Relaxed surfaces of Ta5N6 (P63/mcm)

Miller indices refer to the conventional cell with roughly a = 5.2 Å, c = 10.4 Å. A slab's termination, or an adsorbate's site, needn't be the most stable one. Unless it was free, the lattice is the bulk crystal's, which may come from another functional.

A (10-12) slab with H added as an adsorbate (1 H, 36 N and 30 Ta atoms), relaxed in r2SCAN with the first 44 atoms held:
67
Lattice="5.1852 0 0 0 13.7571 0 0 0 24.4342" pbc="T T F"
N 4.155 5.988 6.254
N 3.623 12.866 6.254
N 4.451 2.105 6.667
Ta 3.486 4.046 6.668
N 3.327 8.983 6.667
Ta 4.292 10.925 6.668
Ta 5.033 0.198 7.072
Ta 2.745 7.077 7.072
N 1.763 5.002 7.166
N 0.829 11.881 7.166
Ta 0.929 3.032 7.68
Ta 1.663 9.911 7.68
N 1.727 0.974 7.827
N 0.865 7.853 7.827
Ta 0.134 5.85 7.944
Ta 2.459 12.729 7.944
N 4.305 4.046 8.497
N 3.473 10.925 8.497
Ta 3.427 2.062 8.699
Ta 4.351 8.941 8.699
N 4.274 0.078 8.88
N 3.504 6.957 8.88
N 1.711 2.982 9.636
N 0.882 9.861 9.636
Ta 0.862 0.998 9.873
Ta 1.731 7.876 9.873
N 0.796 5.938 10.064
N 1.797 12.817 10.064
Ta 0.015 4.024 10.34
Ta 2.578 10.903 10.34
N 4.299 2.076 10.686
N 3.479 8.955 10.686
Ta 3.515 0.057 10.967
Ta 4.263 6.936 10.967
N 3.479 4.917 11.249
N 4.299 11.795 11.249
Ta 2.578 2.969 11.594
Ta 0.015 9.847 11.594
N 1.797 1.055 11.87
N 0.796 7.934 11.87
Ta 1.731 5.996 12.061
Ta 0.862 12.874 12.061
N 0.882 4.011 12.298
N 1.711 10.89 12.298
N 4.265 0.037 13.046
N 3.505 6.924 13.049
Ta 4.345 4.936 13.239
Ta 3.425 11.813 13.233
N 4.3 9.835 13.435
N 3.439 2.961 13.464
Ta 2.419 1.134 13.99
Ta 0.124 8.044 13.993
N 0.866 6.027 14.091
N 1.715 12.899 14.108
Ta 1.645 3.975 14.309
Ta 0.921 10.852 14.257
N 0.773 1.947 14.67
N 1.758 8.884 14.77
Ta 5.02 13.698 14.846
Ta 2.738 6.821 14.85
N 3.345 4.925 15.241
Ta 4.32 3.006 15.305
Ta 3.483 9.838 15.268
N 4.435 11.784 15.272
N 3.596 1.059 15.644
N 4.151 7.892 15.681
H 0.624 4.037 16.043

A (10-12) slab with N added as an adsorbate (37 N and 30 Ta atoms), relaxed in r2SCAN with the first 44 atoms held:
67
Lattice="5.1852 0 0 0 13.7571 0 0 0 24.4342" pbc="T T F"
N 4.155 5.988 6.254
N 3.623 12.866 6.254
N 4.451 2.105 6.667
Ta 3.486 4.046 6.668
N 3.327 8.983 6.667
Ta 4.292 10.925 6.668
Ta 5.033 0.198 7.072
Ta 2.745 7.077 7.072
N 1.763 5.002 7.166
N 0.829 11.881 7.166
Ta 0.929 3.032 7.68
Ta 1.663 9.911 7.68
N 1.727 0.974 7.827
N 0.865 7.853 7.827
Ta 0.134 5.85 7.944
Ta 2.459 12.729 7.944
N 4.305 4.046 8.497
N 3.473 10.925 8.497
Ta 3.427 2.062 8.699
Ta 4.351 8.941 8.699
N 4.274 0.078 8.88
N 3.504 6.957 8.88
N 1.711 2.982 9.636
N 0.882 9.861 9.636
Ta 0.862 0.998 9.873
Ta 1.731 7.876 9.873
N 0.796 5.938 10.064
N 1.797 12.817 10.064
Ta 0.015 4.024 10.34
Ta 2.578 10.903 10.34
N 4.299 2.076 10.686
N 3.479 8.955 10.686
Ta 3.515 0.057 10.967
Ta 4.263 6.936 10.967
N 3.479 4.917 11.249
N 4.299 11.795 11.249
Ta 2.578 2.969 11.594
Ta 0.015 9.847 11.594
N 1.797 1.055 11.87
N 0.796 7.934 11.87
Ta 1.731 5.996 12.061
Ta 0.862 12.874 12.061
N 0.882 4.011 12.298
N 1.711 10.89 12.298
N 4.262 0.024 13.036
N 3.512 6.923 13.04
Ta 3.427 11.807 13.232
Ta 4.332 4.913 13.26
N 4.296 9.829 13.44
N 3.309 2.971 13.524
Ta 2.399 1.093 13.959
Ta 0.131 8.03 13.98
N 0.87 6.035 14.091
N 1.697 12.902 14.138
Ta 0.921 10.848 14.254
Ta 1.602 4.032 14.425
N 0.784 1.913 14.567
Ta 2.742 6.841 14.842
N 1.756 8.886 14.776
Ta 4.98 13.697 14.856
N 3.347 4.954 15.226
Ta 3.478 9.843 15.269
N 4.428 11.781 15.276
Ta 4.395 3.09 15.493
N 3.625 1.113 15.635
N 4.167 7.904 15.664
N 0.764 3.831 16.204

A (10-12) slab (36 N and 30 Ta atoms), relaxed in HSE06+D4 with the first 44 atoms held:
66
Lattice="5.1852 0 0 0 13.7571 0 0 0 24.4342" pbc="T T F"
N 4.155 5.988 6.254
N 3.623 12.866 6.254
N 4.451 2.105 6.667
Ta 3.486 4.046 6.668
N 3.327 8.983 6.667
Ta 4.292 10.925 6.668
Ta 5.033 0.198 7.072
Ta 2.745 7.077 7.072
N 1.763 5.002 7.166
N 0.829 11.881 7.166
Ta 0.929 3.032 7.68
Ta 1.663 9.911 7.68
N 1.727 0.974 7.827
N 0.865 7.853 7.827
Ta 0.134 5.85 7.944
Ta 2.459 12.729 7.944
N 4.305 4.046 8.497
N 3.473 10.925 8.497
Ta 3.427 2.062 8.699
Ta 4.351 8.941 8.699
N 4.274 0.078 8.88
N 3.504 6.957 8.88
N 1.711 2.982 9.636
N 0.882 9.861 9.636
Ta 0.862 0.998 9.873
Ta 1.731 7.876 9.873
N 0.796 5.938 10.064
N 1.797 12.817 10.064
Ta 0.015 4.024 10.34
Ta 2.578 10.903 10.34
N 4.299 2.076 10.686
N 3.479 8.955 10.686
Ta 3.515 0.057 10.967
Ta 4.263 6.936 10.967
N 3.479 4.917 11.249
N 4.299 11.795 11.249
Ta 2.578 2.969 11.594
Ta 0.015 9.847 11.594
N 1.797 1.055 11.87
N 0.796 7.934 11.87
Ta 1.731 5.996 12.061
Ta 0.862 12.874 12.061
N 0.882 4.011 12.298
N 1.711 10.89 12.298
N 4.273 0.027 13.036
N 3.505 6.905 13.036
Ta 4.359 4.931 13.215
Ta 3.419 11.809 13.215
N 3.489 2.947 13.405
N 4.289 9.826 13.405
Ta 2.48 1.153 13.956
Ta 0.112 8.031 13.956
N 0.87 6.018 14.09
N 1.723 12.896 14.09
Ta 1.676 3.946 14.218
Ta 0.917 10.824 14.218
N 0.843 1.987 14.729
N 1.75 8.865 14.729
Ta 2.744 6.768 14.832
Ta 5.034 13.646 14.832
Ta 4.297 2.915 15.218
N 3.336 4.876 15.226
Ta 3.481 9.794 15.218
N 4.442 11.755 15.226
N 3.657 0.989 15.66
N 4.121 7.867 15.66

A (10-12) slab with H added as an adsorbate (1 H, 36 N and 30 Ta atoms), relaxed in HSE06+D4 with the first 44 atoms held:
67
Lattice="5.1852 0 0 0 13.7571 0 0 0 24.4342" pbc="T T F"
N 4.155 5.988 6.254
N 3.623 12.866 6.254
N 4.451 2.105 6.667
Ta 3.486 4.046 6.668
N 3.327 8.983 6.667
Ta 4.292 10.925 6.668
Ta 5.033 0.198 7.072
Ta 2.745 7.077 7.072
N 1.763 5.002 7.166
N 0.829 11.881 7.166
Ta 0.929 3.032 7.68
Ta 1.663 9.911 7.68
N 1.727 0.974 7.827
N 0.865 7.853 7.827
Ta 0.134 5.85 7.944
Ta 2.459 12.729 7.944
N 4.305 4.046 8.497
N 3.473 10.925 8.497
Ta 3.427 2.062 8.699
Ta 4.351 8.941 8.699
N 4.274 0.078 8.88
N 3.504 6.957 8.88
N 1.711 2.982 9.636
N 0.882 9.861 9.636
Ta 0.862 0.998 9.873
Ta 1.731 7.876 9.873
N 0.796 5.938 10.064
N 1.797 12.817 10.064
Ta 0.015 4.024 10.34
Ta 2.578 10.903 10.34
N 4.299 2.076 10.686
N 3.479 8.955 10.686
Ta 3.515 0.057 10.967
Ta 4.263 6.936 10.967
N 3.479 4.917 11.249
N 4.299 11.795 11.249
Ta 2.578 2.969 11.594
Ta 0.015 9.847 11.594
N 1.797 1.055 11.87
N 0.796 7.934 11.87
Ta 1.731 5.996 12.061
Ta 0.862 12.874 12.061
N 0.882 4.011 12.298
N 1.711 10.89 12.298
N 4.261 0.028 13.026
N 3.506 6.914 13.031
Ta 4.353 4.934 13.219
Ta 3.418 11.814 13.213
N 3.447 2.957 13.438
N 4.284 9.838 13.403
Ta 2.413 1.133 13.96
Ta 0.097 8.054 13.959
N 0.869 6.021 14.076
N 1.708 12.899 14.094
Ta 0.907 10.841 14.219
Ta 1.651 3.962 14.281
N 0.771 1.932 14.632
N 1.744 8.881 14.726
Ta 2.733 6.795 14.82
Ta 5.01 13.681 14.816
N 3.352 4.911 15.199
Ta 3.477 9.804 15.217
N 4.426 11.778 15.229
Ta 4.317 2.988 15.268
N 3.604 1.049 15.608
N 4.115 7.871 15.663
H 0.623 4.014 16.005

A (10-12) slab with N added as an adsorbate (37 N and 30 Ta atoms), relaxed in HSE06+D4 with the first 44 atoms held:
67
Lattice="5.1852 0 0 0 13.7571 0 0 0 24.4342" pbc="T T F"
N 4.155 5.988 6.254
N 3.623 12.866 6.254
N 4.451 2.105 6.667
Ta 3.486 4.046 6.668
N 3.327 8.983 6.667
Ta 4.292 10.925 6.668
Ta 5.033 0.198 7.072
Ta 2.745 7.077 7.072
N 1.763 5.002 7.166
N 0.829 11.881 7.166
Ta 0.929 3.032 7.68
Ta 1.663 9.911 7.68
N 1.727 0.974 7.827
N 0.865 7.853 7.827
Ta 0.134 5.85 7.944
Ta 2.459 12.729 7.944
N 4.305 4.046 8.497
N 3.473 10.925 8.497
Ta 3.427 2.062 8.699
Ta 4.351 8.941 8.699
N 4.274 0.078 8.88
N 3.504 6.957 8.88
N 1.711 2.982 9.636
N 0.882 9.861 9.636
Ta 0.862 0.998 9.873
Ta 1.731 7.876 9.873
N 0.796 5.938 10.064
N 1.797 12.817 10.064
Ta 0.015 4.024 10.34
Ta 2.578 10.903 10.34
N 4.299 2.076 10.686
N 3.479 8.955 10.686
Ta 3.515 0.057 10.967
Ta 4.263 6.936 10.967
N 3.479 4.917 11.249
N 4.299 11.795 11.249
Ta 2.578 2.969 11.594
Ta 0.015 9.847 11.594
N 1.797 1.055 11.87
N 0.796 7.934 11.87
Ta 1.731 5.996 12.061
Ta 0.862 12.874 12.061
N 0.882 4.011 12.298
N 1.711 10.89 12.298
N 4.26 0.015 13.017
N 3.51 6.918 13.022
Ta 4.33 4.913 13.239
Ta 3.423 11.805 13.211
N 4.281 9.829 13.408
N 3.303 2.964 13.505
Ta 2.39 1.08 13.928
Ta 0.107 8.041 13.947
N 0.867 6.035 14.072
N 1.692 12.897 14.128
Ta 0.906 10.836 14.219
Ta 1.602 4.025 14.383
N 0.786 1.902 14.531
N 1.746 8.882 14.732
Ta 2.735 6.824 14.813
Ta 4.971 13.684 14.829
N 3.337 4.944 15.186
Ta 3.472 9.814 15.219
N 4.42 11.776 15.234
Ta 4.398 3.083 15.457
N 3.635 1.111 15.594
N 4.138 7.883 15.642
N 0.758 3.817 16.157

A (10-12) slab with OH added as an adsorbate (1 H, 36 N, 1 O and 30 Ta atoms), relaxed in r2SCAN with the first 44 atoms held:
68
Lattice="5.1852 0 0 0 13.7571 0 0 0 24.4342" pbc="T T F"
N 4.155 5.988 6.254
N 3.623 12.866 6.254
N 4.451 2.105 6.667
Ta 3.486 4.046 6.668
N 3.327 8.983 6.667
Ta 4.292 10.925 6.668
Ta 5.033 0.198 7.072
Ta 2.745 7.077 7.072
N 1.763 5.002 7.166
N 0.829 11.881 7.166
Ta 0.929 3.032 7.68
Ta 1.663 9.911 7.68
N 1.727 0.974 7.827
N 0.865 7.853 7.827
Ta 0.134 5.85 7.944
Ta 2.459 12.729 7.944
N 4.305 4.046 8.497
N 3.473 10.925 8.497
Ta 3.427 2.062 8.699
Ta 4.351 8.941 8.699
N 4.274 0.078 8.88
N 3.504 6.957 8.88
N 1.711 2.982 9.636
N 0.882 9.861 9.636
Ta 0.862 0.998 9.873
Ta 1.731 7.876 9.873
N 0.796 5.938 10.064
N 1.797 12.817 10.064
Ta 0.015 4.024 10.34
Ta 2.578 10.903 10.34
N 4.299 2.076 10.686
N 3.479 8.955 10.686
Ta 3.515 0.057 10.967
Ta 4.263 6.936 10.967
N 3.479 4.917 11.249
N 4.299 11.795 11.249
Ta 2.578 2.969 11.594
Ta 0.015 9.847 11.594
N 1.797 1.055 11.87
N 0.796 7.934 11.87
Ta 1.731 5.996 12.061
Ta 0.862 12.874 12.061
N 0.882 4.011 12.298
N 1.711 10.89 12.298
N 4.262 0.039 13.043
N 3.509 6.926 13.043
Ta 4.346 4.934 13.241
Ta 3.423 11.817 13.233
N 4.304 9.841 13.435
N 3.428 2.962 13.455
Ta 2.408 1.143 13.999
Ta 0.129 8.051 13.992
N 0.868 6.026 14.098
N 1.711 12.902 14.107
Ta 1.651 3.977 14.326
Ta 0.921 10.858 14.26
N 0.753 1.959 14.659
Ta 2.742 6.839 14.84
N 1.765 8.887 14.77
Ta 5.015 13.71 14.841
N 3.355 4.936 15.242
Ta 4.307 3.01 15.323
Ta 3.489 9.842 15.27
N 4.432 11.792 15.271
N 3.579 1.064 15.644
N 4.161 7.89 15.687
O 0.695 3.967 16.327
H 0.486 4.834 16.69

A (10-12) slab with OH added as an adsorbate (1 H, 36 N, 1 O and 30 Ta atoms), relaxed in r2SCAN with the first 44 atoms held:
68
Lattice="5.1852 0 0 0 13.7571 0 0 0 24.4342" pbc="T T F"
N 4.155 5.988 6.254
N 3.623 12.866 6.254
N 4.451 2.105 6.667
Ta 3.486 4.046 6.668
N 3.327 8.983 6.667
Ta 4.292 10.925 6.668
Ta 5.033 0.198 7.072
Ta 2.745 7.077 7.072
N 1.763 5.002 7.166
N 0.829 11.881 7.166
Ta 0.929 3.032 7.68
Ta 1.663 9.911 7.68
N 1.727 0.974 7.827
N 0.865 7.853 7.827
Ta 0.134 5.85 7.944
Ta 2.459 12.729 7.944
N 4.305 4.046 8.497
N 3.473 10.925 8.497
Ta 3.427 2.062 8.699
Ta 4.351 8.941 8.699
N 4.274 0.078 8.88
N 3.504 6.957 8.88
N 1.711 2.982 9.636
N 0.882 9.861 9.636
Ta 0.862 0.998 9.873
Ta 1.731 7.876 9.873
N 0.796 5.938 10.064
N 1.797 12.817 10.064
Ta 0.015 4.024 10.34
Ta 2.578 10.903 10.34
N 4.299 2.076 10.686
N 3.479 8.955 10.686
Ta 3.515 0.057 10.967
Ta 4.263 6.936 10.967
N 3.479 4.917 11.249
N 4.299 11.795 11.249
Ta 2.578 2.969 11.594
Ta 0.015 9.847 11.594
N 1.797 1.055 11.87
N 0.796 7.934 11.87
Ta 1.731 5.996 12.061
Ta 0.862 12.874 12.061
N 0.882 4.011 12.298
N 1.711 10.89 12.298
N 4.281 0.039 13.046
N 3.505 6.91 13.049
Ta 3.43 11.814 13.234
Ta 4.343 4.91 13.256
N 4.302 9.834 13.435
N 3.429 2.947 13.477
Ta 2.439 1.16 14.01
Ta 0.123 8.032 13.984
N 0.854 6.023 14.099
N 1.736 12.897 14.104
Ta 1.644 3.97 14.271
Ta 0.927 10.844 14.252
N 0.833 1.99 14.811
Ta 2.724 6.835 14.842
N 1.762 8.877 14.766
Ta 5.043 13.699 14.841
N 3.268 4.901 15.208
Ta 3.488 9.832 15.269
N 4.455 11.785 15.26
Ta 4.344 3.001 15.469
N 3.604 1.021 15.617
N 4.153 7.877 15.681
O 4.565 3.434 17.31
H 4.433 4.253 17.788

A (10-12) slab with OH added as an adsorbate (1 H, 36 N, 1 O and 30 Ta atoms), relaxed in HSE06+D4 with the first 44 atoms held:
68
Lattice="5.1852 0 0 0 13.7571 0 0 0 24.4342" pbc="T T F"
N 4.155 5.988 6.254
N 3.623 12.866 6.254
N 4.451 2.105 6.667
Ta 3.486 4.046 6.668
N 3.327 8.983 6.667
Ta 4.292 10.925 6.668
Ta 5.033 0.198 7.072
Ta 2.745 7.077 7.072
N 1.763 5.002 7.166
N 0.829 11.881 7.166
Ta 0.929 3.032 7.68
Ta 1.663 9.911 7.68
N 1.727 0.974 7.827
N 0.865 7.853 7.827
Ta 0.134 5.85 7.944
Ta 2.459 12.729 7.944
N 4.305 4.046 8.497
N 3.473 10.925 8.497
Ta 3.427 2.062 8.699
Ta 4.351 8.941 8.699
N 4.274 0.078 8.88
N 3.504 6.957 8.88
N 1.711 2.982 9.636
N 0.882 9.861 9.636
Ta 0.862 0.998 9.873
Ta 1.731 7.876 9.873
N 0.796 5.938 10.064
N 1.797 12.817 10.064
Ta 0.015 4.024 10.34
Ta 2.578 10.903 10.34
N 4.299 2.076 10.686
N 3.479 8.955 10.686
Ta 3.515 0.057 10.967
Ta 4.263 6.936 10.967
N 3.479 4.917 11.249
N 4.299 11.795 11.249
Ta 2.578 2.969 11.594
Ta 0.015 9.847 11.594
N 1.797 1.055 11.87
N 0.796 7.934 11.87
Ta 1.731 5.996 12.061
Ta 0.862 12.874 12.061
N 0.882 4.011 12.298
N 1.711 10.89 12.298
N 4.258 0.03 13.024
N 3.509 6.915 13.026
Ta 4.352 4.931 13.219
Ta 3.417 11.817 13.212
N 3.436 2.956 13.43
N 4.288 9.844 13.402
Ta 2.403 1.141 13.968
Ta 0.1 8.062 13.957
N 0.87 6.019 14.084
N 1.704 12.901 14.092
Ta 0.906 10.847 14.221
Ta 1.655 3.963 14.298
N 0.751 1.942 14.619
N 1.749 8.884 14.724
Ta 2.737 6.81 14.809
Ta 5.006 13.693 14.811
N 3.359 4.92 15.199
Ta 3.484 9.803 15.218
N 4.425 11.785 15.228
Ta 4.306 2.992 15.284
N 3.589 1.053 15.607
N 4.123 7.869 15.67
O 0.694 3.939 16.289
H 0.49 4.795 16.672

A (10-12) slab with H added as an adsorbate (1 H, 72 N and 60 Ta atoms), relaxed in r2SCAN with the first 68 atoms held:
133
Lattice="10.3705 0 0 0 13.7571 0 0 0 24.4342" pbc="T T F"
N 4.155 5.988 6.254
N 9.34 5.988 6.254
N 3.623 12.866 6.254
N 8.809 12.866 6.254
N 4.451 2.105 6.667
N 9.636 2.105 6.667
Ta 3.486 4.046 6.668
Ta 8.671 4.046 6.668
N 3.327 8.983 6.667
N 8.512 8.983 6.667
Ta 4.292 10.924 6.668
Ta 9.477 10.924 6.668
Ta 5.033 0.198 7.072
Ta 10.219 0.198 7.072
Ta 2.745 7.077 7.072
Ta 7.93 7.077 7.072
N 1.763 5.002 7.166
N 6.948 5.002 7.166
N 0.829 11.881 7.166
N 6.015 11.881 7.166
Ta 0.93 3.032 7.68
Ta 6.115 3.032 7.68
Ta 1.663 9.911 7.68
Ta 6.848 9.911 7.68
N 1.728 0.974 7.827
N 6.913 0.974 7.827
N 0.865 7.853 7.827
N 6.05 7.853 7.827
Ta 0.134 5.85 7.944
Ta 5.319 5.85 7.944
Ta 2.459 12.729 7.944
Ta 7.644 12.729 7.944
N 4.305 4.046 8.497
N 9.49 4.046 8.497
N 3.473 10.925 8.497
N 8.658 10.925 8.497
Ta 3.427 2.062 8.699
Ta 8.612 2.062 8.699
Ta 4.351 8.941 8.699
Ta 9.536 8.941 8.699
N 4.274 0.078 8.88
N 9.46 0.078 8.88
N 3.503 6.957 8.88
N 8.689 6.957 8.88
N 1.711 2.982 9.636
N 6.896 2.982 9.636
N 0.882 9.861 9.636
N 6.067 9.861 9.636
Ta 0.862 0.998 9.873
Ta 6.047 0.998 9.873
Ta 1.731 7.876 9.873
Ta 6.916 7.876 9.873
N 0.796 5.938 10.064
N 5.981 5.938 10.064
N 1.797 12.817 10.064
N 6.982 12.817 10.064
Ta 0.015 4.025 10.34
Ta 5.2 4.025 10.34
Ta 2.578 10.903 10.34
Ta 7.763 10.903 10.34
N 4.299 2.076 10.686
N 9.485 2.076 10.686
N 3.479 8.955 10.686
N 8.664 8.955 10.686
Ta 3.515 0.057 10.967
Ta 8.7 0.057 10.967
Ta 4.263 6.936 10.967
Ta 9.448 6.936 10.967
N 3.481 4.913 11.249
N 4.298 11.794 11.245
N 9.484 11.797 11.25
N 8.662 4.918 11.254
Ta 2.573 2.983 11.592
Ta 7.764 2.972 11.581
Ta 0.016 9.85 11.593
Ta 5.2 9.85 11.594
N 1.797 1.062 11.868
N 6.986 1.057 11.866
N 0.795 7.933 11.868
N 5.98 7.932 11.872
Ta 1.73 5.993 12.064
Ta 6.917 5.991 12.067
Ta 0.861 12.878 12.063
Ta 6.046 12.875 12.054
N 0.876 4.011 12.304
N 6.075 4.006 12.312
N 1.709 10.893 12.297
N 6.895 10.892 12.298
N 4.267 0.036 13.036
N 3.506 6.918 13.048
N 9.457 0.041 13.06
N 8.69 6.919 13.057
Ta 4.353 4.931 13.236
Ta 9.535 4.933 13.244
Ta 3.426 11.812 13.232
Ta 8.61 11.816 13.235
N 8.63 2.968 13.435
N 4.301 9.833 13.436
N 9.486 9.833 13.434
N 3.456 2.942 13.463
Ta 2.412 1.134 13.984
Ta 7.643 1.141 13.998
Ta 0.121 8.033 13.991
Ta 5.32 8.042 13.993
N 0.864 6.023 14.102
N 6.055 6.027 14.104
N 1.725 12.895 14.111
N 6.902 12.903 14.1
Ta 1.667 3.966 14.276
Ta 6.827 3.976 14.304
Ta 0.927 10.843 14.253
Ta 6.107 10.854 14.254
N 5.972 1.941 14.664
N 0.809 1.993 14.774
Ta 2.737 6.817 14.849
N 1.763 8.875 14.761
N 6.942 8.887 14.777
Ta 5.03 13.7 14.831
Ta 7.931 6.794 14.863
Ta 10.208 13.681 14.874
N 3.317 4.899 15.246
Ta 4.341 2.986 15.294
Ta 9.458 2.961 15.276
N 8.551 4.913 15.265
Ta 3.484 9.834 15.266
Ta 8.67 9.834 15.266
N 4.44 11.783 15.267
N 9.633 11.771 15.269
N 3.602 1.061 15.636
N 8.792 1.005 15.685
N 4.153 7.886 15.679
N 9.333 7.894 15.685
H 5.81 4.029 16.043

A (10-12) slab with N added as an adsorbate (73 N and 60 Ta atoms), relaxed in r2SCAN with the first 68 atoms held:
133
Lattice="10.3705 0 0 0 13.7571 0 0 0 24.4342" pbc="T T F"
N 4.155 5.988 6.254
N 9.34 5.988 6.254
N 3.623 12.866 6.254
N 8.809 12.866 6.254
N 4.451 2.105 6.667
N 9.636 2.105 6.667
Ta 3.486 4.046 6.668
Ta 8.671 4.046 6.668
N 3.327 8.983 6.667
N 8.512 8.983 6.667
Ta 4.292 10.924 6.668
Ta 9.477 10.924 6.668
Ta 5.033 0.198 7.072
Ta 10.219 0.198 7.072
Ta 2.745 7.077 7.072
Ta 7.93 7.077 7.072
N 1.763 5.002 7.166
N 6.948 5.002 7.166
N 0.829 11.881 7.166
N 6.015 11.881 7.166
Ta 0.93 3.032 7.68
Ta 6.115 3.032 7.68
Ta 1.663 9.911 7.68
Ta 6.848 9.911 7.68
N 1.728 0.974 7.827
N 6.913 0.974 7.827
N 0.865 7.853 7.827
N 6.05 7.853 7.827
Ta 0.134 5.85 7.944
Ta 5.319 5.85 7.944
Ta 2.459 12.729 7.944
Ta 7.644 12.729 7.944
N 4.305 4.046 8.497
N 9.49 4.046 8.497
N 3.473 10.925 8.497
N 8.658 10.925 8.497
Ta 3.427 2.062 8.699
Ta 8.612 2.062 8.699
Ta 4.351 8.941 8.699
Ta 9.536 8.941 8.699
N 4.274 0.078 8.88
N 9.46 0.078 8.88
N 3.503 6.957 8.88
N 8.689 6.957 8.88
N 1.711 2.982 9.636
N 6.896 2.982 9.636
N 0.882 9.861 9.636
N 6.067 9.861 9.636
Ta 0.862 0.998 9.873
Ta 6.047 0.998 9.873
Ta 1.731 7.876 9.873
Ta 6.916 7.876 9.873
N 0.796 5.938 10.064
N 5.981 5.938 10.064
N 1.797 12.817 10.064
N 6.982 12.817 10.064
Ta 0.015 4.025 10.34
Ta 5.2 4.025 10.34
Ta 2.578 10.903 10.34
Ta 7.763 10.903 10.34
N 4.299 2.076 10.686
N 9.485 2.076 10.686
N 3.479 8.955 10.686
N 8.664 8.955 10.686
Ta 3.515 0.057 10.967
Ta 8.7 0.057 10.967
Ta 4.263 6.936 10.967
Ta 9.448 6.936 10.967
N 3.467 4.924 11.238
N 4.3 11.8 11.246
N 9.484 11.794 11.245
N 8.668 4.904 11.255
Ta 2.571 3.002 11.594
Ta 7.762 2.981 11.556
Ta 0.016 9.852 11.594
Ta 5.2 9.862 11.595
N 1.813 1.058 11.851
N 6.989 1.066 11.875
N 0.795 7.928 11.87
N 5.982 7.937 11.862
Ta 1.733 5.989 12.065
Ta 6.92 5.988 12.063
Ta 0.858 12.879 12.053
Ta 6.051 12.881 12.063
N 0.886 4 12.334
N 6.062 4.001 12.297
N 1.713 10.898 12.294
N 6.899 10.893 12.296
N 4.285 0.047 13.043
N 9.442 0.02 13.044
N 3.509 6.933 13.038
N 8.698 6.902 13.053
Ta 4.349 4.938 13.232
Ta 3.433 11.822 13.235
Ta 8.61 11.805 13.231
Ta 9.528 4.892 13.264
N 4.295 9.836 13.438
N 9.49 9.829 13.438
N 8.542 2.936 13.482
N 3.413 2.978 13.469
Ta 2.406 1.109 13.97
Ta 7.639 1.138 14.01
Ta 0.14 8.038 13.993
Ta 5.314 8.029 13.976
N 0.88 6.03 14.105
N 6.047 6.035 14.092
N 1.7 12.904 14.111
N 6.916 12.895 14.114
Ta 6.11 10.846 14.25
Ta 0.929 10.857 14.25
Ta 6.804 3.986 14.27
Ta 1.624 4.01 14.437
N 0.768 1.902 14.557
N 6.013 2.016 14.793
Ta 2.753 6.796 14.845
Ta 7.918 6.832 14.848
N 1.756 8.894 14.779
N 6.949 8.877 14.767
Ta 5.024 13.717 14.854
Ta 10.191 13.692 14.853
N 8.437 4.885 15.236
Ta 4.278 3.002 15.294
N 3.433 4.943 15.262
Ta 8.672 9.828 15.266
Ta 3.482 9.852 15.266
N 4.457 11.795 15.261
N 9.621 11.772 15.277
Ta 9.622 3.079 15.481
N 3.595 1.04 15.644
N 8.798 1.079 15.652
N 4.156 7.915 15.66
N 9.348 7.877 15.673
N 0.762 3.843 16.231

A (11-20) slab with H added as an adsorbate (1 H, 48 N and 40 Ta atoms), relaxed in r2SCAN with the first 44 atoms held:
89
Lattice="8.9811 0 0 0 10.4211 0 0 0 26.1826" pbc="T T F"
Ta 3.016 7.816 6.414
Ta 5.965 7.816 6.414
Ta 0 7.816 6.521
N 4.491 6.424 7.071
N 1.567 6.487 7.095
N 7.414 6.487 7.095
N 1.567 9.144 7.095
N 7.414 9.144 7.095
N 4.491 9.207 7.071
Ta 2.954 5.282 8.102
Ta 6.027 5.282 8.102
Ta 2.954 10.349 8.102
Ta 6.027 10.349 8.102
N 4.491 1.266 8.636
N 4.491 3.945 8.636
N 1.556 1.266 8.804
N 7.425 1.266 8.804
N 1.556 3.945 8.804
N 7.425 3.945 8.804
Ta 1.435 7.816 8.883
Ta 4.491 7.816 8.907
Ta 7.546 7.816 8.883
Ta 0 2.605 9.469
Ta 3.056 2.605 9.583
Ta 5.925 2.605 9.583
N 2.978 6.495 9.705
N 6.003 6.495 9.705
N 2.978 9.136 9.705
N 6.003 9.136 9.705
N 0 6.481 9.819
N 0 9.151 9.819
Ta 1.494 0.04 10.534
Ta 7.487 0.04 10.534
Ta 1.494 5.171 10.534
Ta 7.487 5.171 10.534
N 0 1.304 11.292
N 0 3.907 11.292
N 2.954 1.279 11.376
N 6.027 1.279 11.376
N 2.954 3.932 11.376
N 6.027 3.932 11.376
Ta 3.036 7.816 11.457
Ta 5.945 7.816 11.457
Ta 0 7.816 11.569
Ta 4.491 2.605 12.116
Ta 1.455 2.605 12.231
Ta 7.526 2.605 12.231
N 1.538 6.489 12.306
N 7.443 6.489 12.305
N 1.538 9.143 12.305
N 7.443 9.143 12.305
N 4.49 6.516 12.391
N 4.491 9.116 12.389
Ta 3 5.248 13.145
Ta 5.98 5.248 13.144
Ta 3.001 10.384 13.142
Ta 5.98 10.384 13.143
N 4.491 1.264 13.872
N 4.49 3.945 13.872
N 1.508 1.283 13.981
N 7.474 1.284 13.981
N 1.507 3.925 13.981
N 7.473 3.926 13.981
Ta 1.433 7.816 14.098
Ta 7.548 7.816 14.098
Ta 4.491 7.816 14.213
Ta 0 2.606 14.782
Ta 3.053 2.605 14.801
Ta 5.928 2.605 14.801
N 2.941 6.481 14.89
N 6.04 6.479 14.889
N 2.94 9.155 14.888
N 6.041 9.153 14.889
N 0 6.475 15.042
N 0 9.158 15.042
Ta 1.554 0.065 15.572
Ta 7.427 0.065 15.572
Ta 1.555 5.147 15.571
Ta 7.427 5.146 15.572
N 0 1.22 16.543
N 0 3.991 16.542
N 2.906 1.284 16.59
N 6.076 1.284 16.59
N 2.907 3.926 16.589
N 6.075 3.926 16.589
Ta 4.491 2.604 17.161
Ta 1.464 2.606 17.305
Ta 7.517 2.605 17.305
H 0 2.604 18.669
